Relaxed structures from a DFT study of interstitial Ta at the 30° Shockley partial in Si (Fd-3m)

They can include metastable forms and reference structures, such as a clean host or a free molecule. Learned potentials proposed many of the starting structures, and made any amorphous part.

The defect in the dipole's cell (Si576Ta, charge +2, net moment 1 μB), relaxed in r2SCAN:
577
Lattice="20.5541 -18.8822 0.9265 19.5229 18.8822 -0.7957 0 0 15.3992" pbc="T T T"
Si 12.006 9.022 -0.34
Si 27.569 9.824 -0.267
Si 16.503 5.888 -0.15
Si 25.383 6.671 -0.181
Si 25.364 9.02 -0.187
Si 14.242 9.802 -0.2
Si 14.258 12.169 -0.182
Si 21.018 2.741 -0.05
Si 16.551 3.531 -0.086
Si 23.225 3.531 -0.078
Si 23.174 5.883 -0.129
Si 18.728 6.666 -0.124
Si 18.712 9.022 -0.138
Si 20.935 9.805 -0.135
Si 20.944 12.161 -0.105
Si 16.506 12.946 -0.109
Si 23.163 12.948 -0.132
Si 16.589 15.303 -0.074
Si 23.199 15.305 -0.067
Si 18.826 16.11 -0.023
Si 12.379 -0.41 0.139
Si 18.911 -0.397 0.079
Si 14.55 0.389 0.067
Si 21.115 0.388 0.056
Si 25.732 -2.744 0.233
Si 12.421 -2.778 0.265
Si 28.03 -6.672 0.408
Si 10.288 -6.035 0.434
Si 10.284 -3.726 0.435
Si 30.137 -3.461 0.355
Si 30.241 -5.836 0.456
Si 8.049 -6.727 0.554
Si 5.881 -2.773 0.67
Si 32.674 -2.665 0.836
Si 5.955 -0.392 0.848
Si 3.792 0.411 0.94
Si 39.561 -0.403 1.065
Si 37.376 0.415 1.11
Si 4.066 2.765 1.163
Si 6.335 3.529 1.243
Si 32.861 -0.349 1.285
Si 6.373 5.895 1.319
Si 33.116 3.609 1.431
Si 33.134 5.949 1.478
Si 8.626 6.641 1.519
Si 30.909 2.866 1.641
Si 28.702 6.717 1.605
Si 28.689 9.056 1.629
Si 10.881 9.775 1.576
Si 9.186 -0.624 1.716
Si 10.95 2.694 1.68
Si 13.14 5.879 1.681
Si 26.506 5.899 1.732
Si 15.364 9.029 1.741
Si 24.256 9.798 1.748
Si 24.348 2.747 1.846
Si 13.173 3.514 1.762
Si 26.546 3.546 1.778
Si 19.844 5.88 1.809
Si 15.37 6.666 1.76
Si 22.061 6.663 1.798
Si 22.041 9.016 1.786
Si 17.596 9.807 1.785
Si 24.256 12.147 1.774
Si 17.613 12.166 1.818
Si 19.843 12.952 1.83
Si 28.839 -0.376 1.918
Si 24.472 0.393 1.93
Si 17.68 2.744 1.861
Si 19.897 3.526 1.865
Si 19.897 15.309 1.901
Si 22.121 16.108 1.882
Si 15.595 -0.399 2.041
Si 22.268 -0.4 1.971
Si 11.246 0.368 2.037
Si 17.8 0.391 2.002
Si 17.971 -16.101 2.092
Si 20.196 -15.314 2.076
Si 20.238 -12.958 2.15
Si 20.169 -3.536 2.109
Si 15.723 -2.753 2.127
Si 22.385 -2.752 2.111
Si 15.822 -12.156 2.203
Si 22.467 -12.18 2.167
Si 15.819 -9.807 2.229
Si 22.476 -9.822 2.196
Si 18.035 -9.025 2.192
Si 24.707 -9.049 2.243
Si 18.01 -6.672 2.179
Si 24.677 -6.69 2.222
Si 13.569 -5.905 2.242
Si 20.226 -5.89 2.168
Si 13.525 -3.551 2.191
Si 26.841 -3.556 2.198
Si 11.388 -9.064 2.347
Si 26.902 -5.908 2.307
Si 9.171 -2.884 2.327
Si 29.026 -2.713 2.263
Si 30.902 0.604 2.266
Si 29.178 -9.853 2.4
Si 11.374 -6.726 2.37
Ta 31.478 -4.231 2.448
Si 31.426 -6.726 2.51
Si 6.944 -5.957 2.498
Si 6.963 -3.618 2.545
Si 33.761 -5.902 2.691
Si 7.258 0.366 2.697
Si 36.134 -2.721 2.798
Si 33.918 -3.53 2.867
Si 2.722 -0.405 2.858
Si 0.533 0.403 2.91
Si 36.318 -0.375 3.041
Si 34.142 0.396 3.153
Si 7.478 2.707 3.152
Si 34.204 2.777 3.311
Si 32.029 6.717 3.422
Si 9.748 3.431 3.537
Si 29.795 3.71 3.535
Si 9.752 5.824 3.479
Si 29.791 6.022 3.538
Si 11.989 6.642 3.579
Si 12.007 9.029 3.554
Si 27.583 9.81 3.582
Si 14.318 2.736 3.728
Si 27.654 2.77 3.701
Si 16.497 5.883 3.701
Si 23.183 5.882 3.719
Si 18.723 6.664 3.726
Si 25.394 6.674 3.666
Si 18.711 9.022 3.712
Si 25.37 9.024 3.662
Si 14.242 9.816 3.655
Si 20.934 9.806 3.714
Si 14.27 12.188 3.72
Si 20.949 12.164 3.744
Si 16.512 12.955 3.748
Si 23.171 12.951 3.715
Si 27.693 0.4 3.816
Si 21.026 2.742 3.798
Si 16.543 3.525 3.766
Si 23.233 3.528 3.77
Si 16.574 15.312 3.835
Si 23.22 15.308 3.779
Si 18.811 16.113 3.842
Si 18.953 -0.395 3.917
Si 25.52 -0.399 3.9
Si 14.437 0.386 3.948
Si 21.158 0.39 3.894
Si 21.278 -16.112 3.996
Si 16.891 -15.309 4.044
Si 23.52 -15.323 4.021
Si 19.052 -2.749 4.025
Si 12.225 -0.428 4.046
Si 16.918 -12.953 4.111
Si 23.571 -12.964 4.095
Si 19.138 -12.17 4.085
Si 19.141 -9.814 4.114
Si 21.364 -9.034 4.118
Si 21.337 -6.678 4.104
Si 16.899 -5.891 4.105
Si 23.56 -5.899 4.134
Si 16.844 -3.538 4.051
Si 23.504 -3.544 4.062
Si 12.414 -2.774 4.122
Si 25.721 -2.747 4.094
Si 25.814 -12.195 4.163
Si 12.508 -9.833 4.243
Si 25.829 -9.83 4.183
Si 14.712 -9.028 4.164
Si 14.69 -6.678 4.155
Si 28.07 -9.061 4.307
Si 28.051 -6.686 4.252
Si 10.245 -5.915 4.291
Si 10.224 -3.554 4.299
Si 8.046 -6.726 4.405
Si 30.288 -5.925 4.448
Si 30.288 -3.457 4.41
Si 5.922 -2.792 4.511
Si 6.135 -0.43 4.635
Si 32.691 -2.746 4.73
Si 3.928 0.392 4.744
Si 30.944 0.614 4.718
Si 32.99 -0.4 5.037
Si 39.506 -0.403 4.958
Si 37.316 0.41 5.037
Si 4.084 2.756 5.003
Si 6.347 3.517 5.078
Si 6.383 5.885 5.162
Si 33.136 3.618 5.256
Si 33.141 5.956 5.325
Si 30.936 2.869 5.371
Si 8.629 6.639 5.368
Si 10.875 9.819 5.449
Si 10.922 2.681 5.545
Si 13.13 5.869 5.537
Si 28.699 6.719 5.501
Si 28.689 9.057 5.501
Si 13.158 3.499 5.615
Si 26.541 3.545 5.629
Si 26.501 5.898 5.588
Si 15.363 6.659 5.609
Si 22.063 6.663 5.643
Si 15.364 9.024 5.592
Si 22.04 9.016 5.635
Si 17.596 9.804 5.635
Si 24.254 9.797 5.596
Si 24.251 12.145 5.628
Si 28.983 -0.332 5.675
Si 17.684 2.745 5.707
Si 24.344 2.745 5.703
Si 19.899 3.527 5.711
Si 19.846 5.882 5.656
Si 17.622 12.163 5.67
Si 19.85 12.951 5.679
Si 22.132 16.109 5.723
Si 15.63 -0.4 5.845
Si 17.826 0.393 5.822
Si 24.441 0.392 5.824
Si 19.906 15.308 5.75
Si 20.189 -15.313 5.936
Si 22.244 -0.401 5.85
Si 17.961 -16.104 5.959
Si 20.236 -12.957 6.004
Si 15.827 -12.152 6.05
Si 22.465 -12.173 6.021
Si 22.48 -9.815 6.047
Si 18.036 -9.024 6.044
Si 18.007 -6.672 6.033
Si 20.223 -5.891 6.023
Si 13.531 -3.555 6.039
Si 20.166 -3.537 5.964
Si 15.728 -2.753 5.968
Si 22.38 -2.753 5.969
Si 11.089 0.348 5.986
Si 15.821 -9.803 6.079
Si 24.714 -9.037 6.097
Si 24.701 -6.675 6.071
Si 13.574 -5.907 6.084
Si 26.888 -3.522 6.051
Si 11.388 -9.067 6.172
Si 11.377 -6.73 6.17
Si 26.936 -5.887 6.157
Si 29.105 -2.652 6.209
Si 29.198 -9.861 6.258
Si 9.144 -2.874 6.304
Si 31.468 -6.686 6.367
Si 6.937 -5.96 6.353
Si 6.944 -3.622 6.424
Si 33.706 -5.915 6.561
Si 33.777 -3.559 6.648
Si 7.092 0.393 6.65
Si 36.023 -2.762 6.69
Si 2.785 -0.405 6.656
Si 0.593 0.402 6.725
Si 36.163 -0.398 6.939
Si 9.142 -0.621 6.96
Si 7.448 2.723 7.022
Si 33.957 0.422 7.051
Si 34.163 2.787 7.167
Si 9.745 5.825 7.334
Si 32.03 6.719 7.271
Si 9.732 3.438 7.394
Si 29.852 3.548 7.375
Si 29.832 5.909 7.382
Si 11.985 6.638 7.435
Si 12.001 9.015 7.395
Si 27.568 9.823 7.431
Si 27.661 2.771 7.547
Si 16.502 5.888 7.55
Si 25.383 6.672 7.516
Si 25.364 9.02 7.51
Si 14.239 9.799 7.508
Si 14.276 12.163 7.55
Si 27.843 0.424 7.628
Si 14.331 2.737 7.574
Si 21.018 2.741 7.649
Si 16.55 3.532 7.613
Si 23.225 3.53 7.621
Si 23.174 5.883 7.57
Si 18.727 6.667 7.575
Si 18.712 9.023 7.564
Si 20.934 9.805 7.565
Si 20.945 12.162 7.598
Si 23.163 12.948 7.568
Si 16.513 12.95 7.595
Si 23.198 15.304 7.635
Si 25.632 -0.395 7.723
Si 16.581 15.309 7.67
Si 18.817 16.109 7.688
Si 21.293 -16.112 7.84
Si 12.379 -0.41 7.839
Si 18.912 -0.397 7.778
Si 14.55 0.39 7.766
Si 21.116 0.388 7.755
Si 16.865 -15.312 7.902
Si 23.533 -15.323 7.862
Si 23.58 -12.964 7.939
Si 19.132 -12.172 7.937
Si 16.835 -3.536 7.903
Si 23.522 -3.537 7.908
Si 19.042 -2.749 7.877
Si 25.747 -2.744 7.949
Si 16.909 -12.954 7.964
Si 25.822 -12.196 8.007
Si 19.142 -9.815 7.964
Si 25.84 -9.827 8.031
Si 14.706 -9.031 8.014
Si 21.366 -9.032 7.969
Si 14.678 -6.681 8.008
Si 21.347 -6.675 7.952
Si 16.888 -5.89 7.956
Si 23.573 -5.894 7.981
Si 12.421 -2.778 7.964
Si 12.493 -9.816 8.093
Si 28.084 -6.666 8.107
Si 10.288 -6.035 8.133
Si 10.283 -3.727 8.133
Si 28.079 -9.046 8.153
Si 30.318 -5.843 8.225
Si 30.351 -3.454 8.159
Si 8.048 -6.727 8.252
Si 5.88 -2.773 8.369
Si 32.615 -2.712 8.543
Si 5.955 -0.393 8.548
Si 3.791 0.41 8.641
Si 39.558 -0.406 8.768
Si 37.368 0.402 8.824
Si 4.066 2.764 8.863
Si 6.333 3.529 8.943
Si 32.828 -0.371 8.984
Si 6.375 5.893 9.019
Si 33.118 3.613 9.132
Si 33.135 5.952 9.177
Si 8.624 6.644 9.219
Si 30.91 2.881 9.345
Si 28.701 6.72 9.303
Si 28.688 9.058 9.327
Si 10.875 9.834 9.284
Si 9.186 -0.625 9.415
Si 10.95 2.693 9.38
Si 13.139 5.875 9.385
Si 26.505 5.902 9.429
Si 15.364 9.024 9.445
Si 24.256 9.798 9.447
Si 24.348 2.747 9.545
Si 13.173 3.513 9.463
Si 26.544 3.55 9.476
Si 19.844 5.88 9.508
Si 15.369 6.663 9.462
Si 22.061 6.663 9.497
Si 22.041 9.016 9.486
Si 17.594 9.806 9.487
Si 24.257 12.147 9.474
Si 17.614 12.166 9.522
Si 19.842 12.952 9.533
Si 28.836 -0.371 9.633
Si 24.473 0.393 9.63
Si 17.679 2.744 9.56
Si 19.896 3.526 9.564
Si 19.897 15.309 9.606
Si 22.12 16.108 9.584
Si 15.595 -0.398 9.74
Si 22.268 -0.399 9.67
Si 11.246 0.367 9.736
Si 17.8 0.392 9.7
Si 17.968 -16.111 9.796
Si 20.194 -15.316 9.778
Si 20.172 -3.535 9.809
Si 15.721 -2.752 9.826
Si 22.388 -2.751 9.812
Si 20.24 -12.96 9.85
Si 15.822 -12.153 9.904
Si 22.469 -12.178 9.867
Si 15.82 -9.805 9.928
Si 22.482 -9.819 9.896
Si 18.035 -9.024 9.891
Si 24.714 -9.041 9.943
Si 18.01 -6.671 9.878
Si 24.701 -6.68 9.921
Si 13.568 -5.904 9.941
Si 20.226 -5.889 9.867
Si 13.524 -3.551 9.89
Si 26.899 -3.53 9.911
Si 11.387 -9.063 10.046
Si 26.933 -5.891 10.001
Si 9.171 -2.885 10.025
Si 29.12 -2.699 9.991
Si 30.895 0.621 9.953
Si 29.199 -9.856 10.104
Si 11.373 -6.725 10.069
Si 31.456 -6.667 10.177
Si 6.944 -5.958 10.198
Si 6.964 -3.619 10.244
Si 33.702 -5.907 10.378
Si 7.258 0.365 10.396
Si 33.761 -3.543 10.45
Si 36.025 -2.77 10.518
Si 2.722 -0.406 10.558
Si 0.533 0.402 10.611
Si 36.295 -0.416 10.74
Si 34.132 0.39 10.83
Si 7.478 2.705 10.851
Si 34.203 2.771 11.007
Si 32.028 6.721 11.121
Si 9.747 3.432 11.236
Si 29.793 3.723 11.235
Si 9.752 5.823 11.177
Si 29.789 6.031 11.239
Si 11.995 9.027 11.234
Si 11.986 6.646 11.28
Si 27.583 9.81 11.282
Si 14.318 2.735 11.428
Si 27.651 2.785 11.4
Si 16.498 5.88 11.401
Si 23.183 5.883 11.418
Si 18.723 6.663 11.426
Si 25.393 6.675 11.365
Si 18.712 9.019 11.411
Si 25.37 9.024 11.361
Si 14.232 9.81 11.355
Si 20.935 9.805 11.414
Si 14.255 12.179 11.388
Si 20.949 12.162 11.445
Si 23.171 12.95 11.416
Si 16.497 12.954 11.447
Si 27.685 0.422 11.514
Si 21.025 2.743 11.496
Si 16.544 3.523 11.466
Si 23.233 3.529 11.469
Si 16.556 15.313 11.516
Si 23.224 15.307 11.477
Si 18.795 16.109 11.541
Si 18.953 -0.394 11.616
Si 25.52 -0.394 11.604
Si 14.437 0.385 11.648
Si 21.158 0.391 11.594
Si 21.279 -16.113 11.696
Si 16.887 -15.309 11.743
Si 23.52 -15.321 11.721
Si 16.843 -3.537 11.749
Si 19.05 -2.748 11.722
Si 12.225 -0.428 11.746
Si 16.918 -12.953 11.81
Si 23.574 -12.962 11.795
Si 19.137 -12.169 11.784
Si 19.141 -9.813 11.812
Si 21.365 -9.032 11.816
Si 21.341 -6.676 11.8
Si 16.898 -5.89 11.803
Si 23.565 -5.897 11.826
Si 23.515 -3.542 11.758
Si 12.414 -2.774 11.822
Si 25.733 -2.741 11.791
Si 25.816 -12.189 11.86
Si 12.508 -9.83 11.942
Si 25.838 -9.822 11.881
Si 14.712 -9.026 11.863
Si 14.689 -6.677 11.854
Si 28.078 -9.043 11.997
Si 28.085 -6.664 11.952
Si 10.245 -5.915 11.991
Si 10.224 -3.554 11.998
Si 30.363 -3.458 11.959
Si 8.047 -6.726 12.105
Si 30.322 -5.844 12.054
Si 5.925 -2.792 12.211
Si 6.135 -0.43 12.334
Si 32.634 -2.717 12.359
Si 3.929 0.392 12.443
Si 30.94 0.627 12.405
Si 32.988 -0.391 12.727
Si 39.5 -0.405 12.655
Si 37.31 0.403 12.719
Si 4.085 2.756 12.701
Si 6.347 3.518 12.776
Si 33.136 3.621 12.95
Si 6.383 5.887 12.859
Si 33.141 5.957 13.022
Si 30.936 2.876 13.066
Si 8.628 6.643 13.062
Si 10.867 9.84 13.127
Si 10.922 2.681 13.244
Si 13.129 5.867 13.232
Si 28.698 6.722 13.203
Si 28.689 9.059 13.203
Si 13.158 3.499 13.317
Si 26.539 3.551 13.328
Si 26.5 5.903 13.288
Si 15.363 6.657 13.31
Si 22.063 6.662 13.343
Si 15.362 9.019 13.283
Si 22.041 9.015 13.334
Si 17.595 9.801 13.332
Si 24.255 9.796 13.297
Si 24.253 12.144 13.328
Si 28.979 -0.31 13.366
Si 17.684 2.745 13.407
Si 24.343 2.748 13.403
Si 19.9 3.527 13.411
Si 19.847 5.881 13.356
Si 17.614 12.159 13.361
Si 19.845 12.95 13.378
Si 19.909 15.308 13.437
Si 22.134 16.108 13.42
Si 15.63 -0.4 13.545
Si 22.243 -0.4 13.55
Si 17.826 0.393 13.522
Si 24.439 0.395 13.526
Si 20.186 -15.315 13.634
Si 17.959 -16.11 13.653
Si 20.235 -12.958 13.702
Si 22.465 -12.173 13.719
Si 15.827 -12.149 13.747
Si 22.48 -9.814 13.745
Si 18.036 -9.023 13.742
Si 18.008 -6.671 13.731
Si 20.223 -5.89 13.719
Si 13.531 -3.555 13.739
Si 20.165 -3.536 13.659
Si 15.728 -2.754 13.668
Si 22.378 -2.753 13.661
Si 29.121 -2.642 13.737
Si 11.089 0.348 13.686
Si 15.821 -9.802 13.778
Si 24.713 -9.035 13.791
Si 24.698 -6.672 13.766
Si 13.574 -5.907 13.784
Si 26.931 -5.881 13.838
Si 26.898 -3.514 13.751
Si 29.195 -9.856 13.949
Si 11.388 -9.067 13.872
Si 11.378 -6.73 13.871
Si 31.446 -6.657 14.02
Si 9.145 -2.874 14.004
Si 6.938 -5.96 14.053
Si 6.946 -3.623 14.124
Si 33.686 -5.898 14.232
Si 33.739 -3.531 14.299
Si 7.092 0.394 14.349
Si 36.004 -2.751 14.37
Si 2.784 -0.404 14.355
Si 0.593 0.402 14.419
Si 36.165 -0.39 14.63
Si 9.142 -0.621 14.66
Si 33.963 0.436 14.731
Si 7.448 2.724 14.72
Si 34.164 2.796 14.862
Si 9.744 5.829 15.028
Si 32.031 6.718 14.97
Si 9.732 3.439 15.093
Si 29.851 3.545 15.072
Si 29.833 5.907 15.083
Si 11.984 6.639 15.13
Si 27.658 2.773 15.246
Si 27.842 0.428 15.318
Si 14.331 2.737 15.273
Si 25.631 -0.393 15.423
Si 21.292 -16.113 15.537
Si 16.867 -15.308 15.594
Si 23.532 -15.324 15.56
Si 23.577 -12.965 15.638
Si 19.132 -12.171 15.635
Si 21.343 -6.676 15.649
Si 16.836 -3.536 15.602
Si 23.51 -3.538 15.601
Si 19.043 -2.75 15.575
Si 16.909 -12.952 15.661
Si 25.819 -12.198 15.703
Si 19.141 -9.814 15.662
Si 25.83 -9.831 15.727
Si 14.706 -9.031 15.714
Si 21.365 -9.032 15.667
Si 14.679 -6.681 15.707
Si 16.889 -5.89 15.656
Si 23.567 -5.894 15.674
Si 12.493 -9.817 15.793
Si 28.067 -9.051 15.842
